Relaxed surfaces of HoTiGe (P4/nmm)

Miller indices refer to the conventional cell with roughly a = 4.0 Å, c = 7.4 Å. A slab's termination, or an adsorbate's site, needn't be the most stable one. Unless it was free, the lattice is the bulk crystal's, which may come from another functional.

A (001) slab (4 Ge, 4 Ho and 4 Ti atoms), relaxed in LDA:
12
Lattice="3.9446 0 0 0 3.9446 0 0 0 27.9528" pbc="T T F"
Ho 0.986 0.986 7.719
Ge 2.958 2.958 8.397
Ti 2.958 0.986 10.235
Ti 0.986 2.958 10.235
Ge 0.986 0.986 12.091
Ho 2.958 2.958 12.821
Ho 0.986 0.986 15.132
Ge 2.958 2.958 15.861
Ti 2.958 0.986 17.718
Ti 0.986 2.958 17.718
Ge 0.986 0.986 19.555
Ho 2.958 2.958 20.234

A (111) slab (10 Ge, 10 Ho and 10 Ti atoms), relaxed in LDA:
30
Lattice="5.5785 0 0 2.7893 7.9746 0 0 0 27.1172" pbc="T T F"
Ge 5.579 0.185 7.686
Ho 2.789 0.906 7.975
Ti 4.203 6.05 8.467
Ti 6.954 6.05 8.467
Ho 5.579 3.099 8.742
Ge 2.789 3.823 8.887
Ge 5.579 7.298 10.333
Ho 2.789 7.968 10.576
Ti 4.193 5.053 10.966
Ti 6.964 5.053 10.966
Ho 2.789 2.158 11.333
Ge 5.579 2.846 11.587
Ge 2.789 6.278 12.913
Ho 5.579 6.972 13.191
Ti 4.184 4.072 13.559
Ti 6.973 4.072 13.559
Ho 5.579 1.173 13.926
Ge 2.789 1.866 14.204
Ge 5.579 5.298 15.53
Ho 2.789 5.987 15.784
Ti 1.386 3.092 16.151
Ti 4.193 3.092 16.151
Ho 2.789 0.176 16.541
Ge 5.579 0.846 16.785
Ge 2.789 4.322 18.231
Ho 5.579 5.045 18.375
Ti 1.375 2.094 18.65
Ti 4.203 2.094 18.65
Ho 2.789 7.239 19.142
Ge 5.579 7.96 19.431

A (100) slab (8 Ge, 8 Ho and 8 Ti atoms), relaxed in LDA:
24
Lattice="3.9446 0 0 0 7.4709 0 0 0 29.1461" pbc="T T F"
Ho 2.958 2.511 7.674
Ge 2.958 5.6 7.769
Ti 0.986 7.267 7.814
Ge 0.986 1.79 9.573
Ho 0.986 4.806 9.68
Ti 2.958 7.441 9.717
Ho 2.958 2.549 11.6
Ti 0.986 7.461 11.648
Ge 2.958 5.601 11.653
Ti 2.958 0.001 13.587
Ge 0.986 1.844 13.576
Ho 0.986 4.88 13.604
Ho 2.958 2.591 15.542
Ge 2.958 5.626 15.571
Ti 0.986 7.47 15.559
Ti 2.958 0.01 17.498
Ge 0.986 1.87 17.493
Ho 0.986 4.922 17.546
Ti 0.986 0.03 19.429
Ho 2.958 2.664 19.466
Ge 2.958 5.681 19.573
Ti 2.958 0.204 21.332
Ge 0.986 1.87 21.377
Ho 0.986 4.96 21.472

A (221) slab (32 Ge, 32 Ho and 32 Ti atoms), relaxed in LDA:
96
Lattice="5.5785 0 0 0 30.4 0 0 0 26.3075" pbc="T T F"
Ti 1.394 29.723 7.91
Ti 4.185 29.723 7.91
Ge 0 23.898 8.02
Ho 2.789 24.629 8.142
Ge 2.789 9.044 8.199
Ho 0 9.777 8.363
Ho 0 26.936 8.473
Ge 2.789 27.612 8.531
Ho 2.789 11.997 8.775
Ge 0 12.705 8.927
Ge 0 1.104 9.183
Ti 1.363 7.04 9.237
Ti 4.215 7.04 9.237
Ti 1.424 21.975 9.198
Ti 4.154 21.975 9.198
Ho 2.789 1.765 9.359
Ge 2.789 16.061 9.468
Ho 0 16.802 9.602
Ho 0 4.166 9.846
Ge 2.789 4.893 9.897
Ho 2.789 19.139 9.95
Ge 0 19.871 9.981
Ti 1.394 29.313 10.332
Ti 4.185 29.313 10.332
Ti 1.402 14.151 10.606
Ti 4.176 14.151 10.606
Ge 2.789 23.568 10.779
Ge 0 8.511 10.932
Ho 0 24.271 10.884
Ho 2.789 9.191 11.075
Ho 2.789 26.499 11.212
Ge 0 27.223 11.302
Ho 0 11.404 11.528
Ge 2.789 12.132 11.634
Ti 1.39 6.376 11.835
Ti 4.189 6.376 11.835
Ti 1.4 21.488 11.821
Ti 4.178 21.488 11.821
Ge 2.789 0.569 11.921
Ho 0 1.307 12.069
Ge 0 15.714 12.227
Ho 2.789 16.467 12.357
Ho 2.789 3.528 12.479
Ge 0 4.256 12.687
Ho 0 18.706 12.655
Ge 2.789 19.433 12.802
Ti 1.398 28.861 12.926
Ti 4.18 28.861 12.926
Ti 1.391 13.667 13.382
Ti 4.188 13.667 13.382
Ge 0 23.096 13.505
Ge 2.789 7.873 13.621
Ho 2.789 23.823 13.652
Ho 0 8.601 13.828
Ho 0 26.062 13.95
Ge 2.789 26.815 14.08
Ho 2.789 10.822 14.239
Ge 0 11.56 14.386
Ti 1.4 5.753 14.472
Ti 4.179 5.753 14.472
Ti 1.389 21.041 14.487
Ti 4.19 21.041 14.487
Ge 0 -0.003 14.673
Ho 2.789 0.725 14.78
Ge 2.789 15.306 15.005
Ho 0 16.03 15.095
Ho 0 2.938 15.232
Ge 2.789 3.618 15.376
Ho 2.789 18.258 15.423
Ge 0 18.961 15.528
Ti 1.387 28.378 15.702
Ti 4.192 28.378 15.702
Ti 1.395 13.216 15.975
Ti 4.183 13.216 15.975
Ge 2.789 22.657 16.327
Ge 0 7.236 16.411
Ho 0 23.39 16.358
Ho 2.789 7.963 16.462
Ho 2.789 25.727 16.705
Ge 0 26.468 16.84
Ho 0 10.364 16.948
Ti 1.426 5.089 17.071
Ti 4.152 5.089 17.071
Ge 2.789 11.025 17.124
Ti 1.365 20.554 17.11
Ti 4.213 20.554 17.11
Ge 2.789 29.824 17.38
Ho 0 0.132 17.533
Ge 0 14.917 17.777
Ho 2.789 15.593 17.835
Ho 2.789 2.352 17.945
Ge 0 3.085 18.109
Ho 0 17.9 18.166
Ge 2.789 18.631 18.287
Ti 1.395 12.806 18.398
Ti 4.183 12.806 18.398

A (221) slab (16 Ge, 16 Ho and 16 Ti atoms), relaxed in LDA with the first 18 atoms held:
48
Lattice="5.5785 0 0 2.7893 15.2 0 0 0 25.9696" pbc="T T F"
Ho 5.579 11.393 11.311
Ge 2.789 12.11 11.445
Ti 1.395 6.32 11.783
Ti 4.184 6.32 11.783
Ge 2.789 0.531 12.121
Ho 5.579 1.248 12.255
Ho 2.789 3.537 12.682
Ge 5.579 4.254 12.816
Ti 4.184 13.664 13.154
Ti 6.973 13.664 13.154
Ge 2.789 7.875 13.492
Ho 5.579 8.592 13.626
Ho 2.789 10.881 14.053
Ge 5.579 11.598 14.187
Ti 1.395 5.809 14.525
Ti 4.184 5.809 14.525
Ge 5.579 0.019 14.863
Ho 2.789 0.736 14.996
Ge 2.789 8.824 8.035
Ti 4.183 14.588 7.981
Ti 6.974 14.588 7.981
Ho 5.579 9.552 8.178
Ho 2.789 11.836 8.589
Ge 5.579 12.5 8.641
Ti 1.373 6.882 9.159
Ti 4.206 6.882 9.159
Ge 5.579 1.089 9.35
Ho 2.789 1.737 9.533
Ho 5.578 4.068 9.949
Ge 2.789 4.777 9.975
Ti 4.187 14.15 10.468
Ti 6.97 14.15 10.468
Ge 5.579 8.429 10.78
Ho 2.789 9.14 10.919
Ho 5.578 2.996 15.372
Ge 2.789 3.706 15.527
Ti 4.182 13.158 15.907
Ti 6.975 13.158 15.907
Ge 5.578 7.374 16.352
Ho 2.789 8.111 16.374
Ho 5.578 10.42 16.768
Ge 2.789 11.175 16.937
Ti 1.417 5.241 17.155
Ti 4.162 5.241 17.155
Ge 5.579 14.678 17.572
Ho 5.579 0.241 17.696
Ho 2.789 2.467 18.084
Ge 5.578 3.233 18.232

A (103) slab (10 Ge, 10 Ho and 10 Ti atoms), relaxed in LDA:
30
Lattice="3.9446 0 0 0 13.9948 0 0 0 27.9303" pbc="T T F"
Ge 0.986 2.292 8.034
Ho 2.958 0.207 8.275
Ti 2.958 2.981 9.39
Ge 0.986 12.802 9.848
Ho 2.958 10.791 10.285
Ti 0.986 1.367 10.514
Ho 0.986 4.453 11.29
Ti 2.958 13.739 11.479
Ge 0.986 9.522 11.901
Ge 2.958 2.445 11.951
Ho 2.958 7.46 12.205
Ti 0.986 12.136 12.471
Ti 2.958 10.483 13.453
Ho 0.986 1.129 13.643
Ge 0.986 6.202 13.845
Ge 2.958 13.087 14.085
Ho 2.958 4.164 14.287
Ti 0.986 8.806 14.477
Ti 2.958 7.152 15.459
Ho 0.986 11.829 15.726
Ge 0.986 2.849 15.979
Ge 2.958 9.766 16.029
Ti 0.986 5.55 16.451
Ho 2.958 0.841 16.641
Ti 2.958 3.926 17.416
Ho 0.986 8.497 17.645
Ge 2.958 6.487 18.082
Ti 0.986 2.313 18.54
Ho 0.986 5.086 19.655
Ge 2.958 3.002 19.897

A (211) slab (12 Ge, 12 Ho and 12 Ti atoms), relaxed in LDA:
36
Lattice="8.4484 0 0 3.6835 8.0144 0 0 0 25.318" pbc="T T F"
Ho 5.485 6.735 7.835
Ti 10.644 6.266 8.299
Ge 2 1.46 8.356
Ge 8.15 5.576 8.449
Ti 8.022 0.629 8.941
Ho 4.773 0.275 9.083
Ho 3.606 3.648 9.334
Ti 8.893 3.284 9.529
Ge 6.419 2.425 10
Ge 3.968 6.394 10.166
Ti 9.806 5.674 10.612
Ho 6.599 5.186 10.835
Ho 1.837 0.621 11.118
Ti 7.068 0.124 11.424
Ge 2.082 3.399 11.73
Ge 8.183 7.414 11.813
Ti 7.996 2.652 12.185
Ho 4.795 2.205 12.39
Ho 3.653 5.561 12.928
Ti 8.901 5.114 13.133
Ge 0.265 0.352 13.505
Ge 6.366 4.367 13.588
Ti 9.828 7.642 13.894
Ho 6.611 7.145 14.2
Ho 1.85 2.58 14.482
Ti 7.091 2.092 14.706
Ge 4.48 1.372 15.152
Ge 10.478 5.34 15.318
Ti 8.004 4.482 15.789
Ho 4.842 4.117 15.984
Ho 3.675 7.491 16.235
Ti 8.874 7.137 16.377
Ge 8.747 2.19 16.869
Ti 6.253 1.5 17.019
Ge 6.449 6.306 16.961
Ho 2.963 1.031 17.483

A (113) slab (12 Ge, 12 Ho and 12 Ti atoms), relaxed in LDA:
36
Lattice="5.5785 0 0 2.7893 11.2176 0 0 0 26.6062" pbc="T T F"
Ho 5.578 0.247 7.835
Ge 2.789 0.74 8.269
Ti 1.359 2.856 8.858
Ti 4.22 2.856 8.858
Ge 2.789 5.082 9.056
Ho 5.578 5.549 9.58
Ho 5.579 9.357 9.552
Ge 2.789 9.817 10.106
Ti 1.385 0.797 10.604
Ti 4.193 0.797 10.604
Ge 5.578 3.09 11.076
Ho 2.789 7.178 11.222
Ho 2.789 3.561 11.561
Ge 5.579 7.681 11.871
Ti 4.186 9.941 12.398
Ti 6.971 9.941 12.398
Ge 2.789 0.967 12.904
Ho 5.579 5.136 13.171
Ho 5.578 1.468 13.435
Ge 2.789 5.637 13.702
Ti 4.182 7.881 14.208
Ti 6.975 7.881 14.208
Ge 2.789 10.141 14.735
Ho 2.789 3.043 15.045
Ho 5.578 10.644 15.385
Ge 5.579 3.515 15.53
Ti 4.193 5.808 16.002
Ti 6.964 5.808 16.002
Ge 5.578 8.005 16.5
Ho 5.579 1.055 17.026
Ho 2.789 8.465 17.054
Ge 2.789 1.522 17.55
Ti 1.359 3.748 17.748
Ti 4.22 3.748 17.748
Ge 2.789 5.865 18.337
Ho 5.579 6.357 18.771

A (205) slab (18 Ge, 18 Ho and 18 Ti atoms), relaxed in LDA:
54
Lattice="3.9446 0 0 0 24.7438 0 0 0 28.9946" pbc="T T F"
Ge 0.986 2.789 8.056
Ho 2.958 0.731 8.463
Ge 0.986 13.585 9.166
Ti 2.958 3.586 9.354
Ho 2.958 11.52 9.575
Ge 0.986 24.207 10.144
Ti 2.958 14.384 10.464
Ti 0.986 2.067 10.603
Ho 2.958 22.238 10.738
Ho 0.986 5.199 11.132
Ge 0.986 10.262 11.267
Ti 2.958 0.528 11.694
Ti 0.986 12.862 11.707
Ho 2.958 8.247 11.788
Ge 2.958 3.254 11.951
Ho 0.986 15.999 12.244
Ge 0.986 21.107 12.45
Ti 2.958 11.313 12.801
Ti 0.986 23.758 12.812
Ho 2.958 19.074 12.915
Ge 2.958 14.048 13.061
Ge 0.986 7.153 13.547
Ho 0.986 2.087 13.745
Ti 0.986 9.791 13.935
Ti 2.958 22.189 13.92
Ho 2.958 5.16 14.141
Ge 2.958 0.091 14.345
Ge 0.986 17.954 14.65
Ho 0.986 12.885 14.854
Ti 2.958 8.255 15.06
Ti 0.986 20.6 15.075
Ho 2.958 15.958 15.25
Ge 2.958 10.893 15.448
Ge 0.986 3.998 15.933
Ho 0.986 23.715 16.079
Ti 0.986 6.732 16.194
Ti 2.958 19.032 16.183
Ge 2.958 21.683 16.544
Ho 2.958 2.046 16.751
Ge 0.986 14.791 17.044
Ho 0.986 9.799 17.207
Ti 2.958 5.184 17.287
Ti 0.986 17.518 17.301
Ge 2.958 7.784 17.728
Ho 2.958 12.847 17.862
Ho 0.986 20.551 18.257
Ti 2.958 15.979 18.392
Ti 0.986 3.661 18.53
Ge 2.958 18.583 18.851
Ho 0.986 6.525 19.42
Ti 0.986 14.46 19.641
Ge 2.958 4.461 19.828
Ho 0.986 17.315 20.532
Ge 2.958 15.257 20.938

A (112) slab (10 Ge, 10 Ho and 10 Ti atoms), relaxed in LDA:
30
Lattice="5.5785 0 0 0 9.3239 0 0 0 25.1212" pbc="T T F"
Ho 0 1.567 7.744
Ge 2.789 2.149 8.128
Ge 2.789 6.545 8.063
Ti 1.359 4.322 8.285
Ti 4.22 4.322 8.285
Ho 0 7.129 8.49
Ho 2.789 9.044 9.743
Ge 0 0.323 10.298
Ti 1.377 2.63 10.387
Ti 4.201 2.63 10.387
Ge 0 4.985 10.415
Ho 2.789 5.555 10.807
Ho 0 7.425 12.08
Ge 2.789 8.018 12.51
Ti 1.389 0.98 12.561
Ti 4.19 0.98 12.561
Ge 2.789 3.265 12.611
Ho 0 3.858 13.041
Ho 2.789 5.728 14.315
Ge 0 6.298 14.706
Ti 1.377 8.654 14.734
Ti 4.201 8.654 14.734
Ge 0 1.636 14.823
Ho 2.789 2.239 15.379
Ho 0 4.154 16.632
Ti 1.359 6.961 16.837
Ti 4.22 6.961 16.837
Ge 2.789 9.134 16.993
Ge 2.789 4.738 17.059
Ho 0 0.392 17.377

A (201) slab (12 Ge, 12 Ho and 12 Ti atoms), relaxed in LDA:
36
Lattice="3.9446 0 0 0 15.4538 0 0 0 26.1873" pbc="T T F"
Ho 2.958 4.133 7.801
Ge 0.986 12.832 7.948
Ti 0.986 6.562 8.537
Ti 2.958 14.217 8.516
Ho 0.986 1.194 8.919
Ge 2.958 8.155 8.891
Ho 2.958 11.222 9.375
Ge 0.986 4.199 9.802
Ti 2.958 5.925 10.364
Ti 0.986 13.771 10.405
Ge 2.958 0.107 10.755
Ho 0.986 8.493 10.919
Ho 2.958 2.947 11.465
Ge 0.986 11.418 11.549
Ti 0.986 5.455 12.192
Ti 2.958 13.225 12.199
Ge 2.958 7.27 12.653
Ho 0.986 0.233 12.902
Ho 2.958 10.187 13.285
Ge 0.986 3.149 13.534
Ti 2.958 4.964 13.995
Ti 0.986 12.648 13.988
Ge 2.958 14.455 14.638
Ho 0.986 7.472 14.723
Ho 2.958 1.927 15.268
Ge 0.986 10.313 15.433
Ti 0.986 4.494 15.823
Ti 2.958 12.102 15.782
Ge 2.958 6.221 16.385
Ho 0.986 14.651 16.812
Ge 0.986 2.265 17.296
Ho 2.958 9.226 17.268
Ti 2.958 3.857 17.651
Ti 0.986 11.657 17.672
Ge 2.958 13.041 18.24
Ho 0.986 6.287 18.387
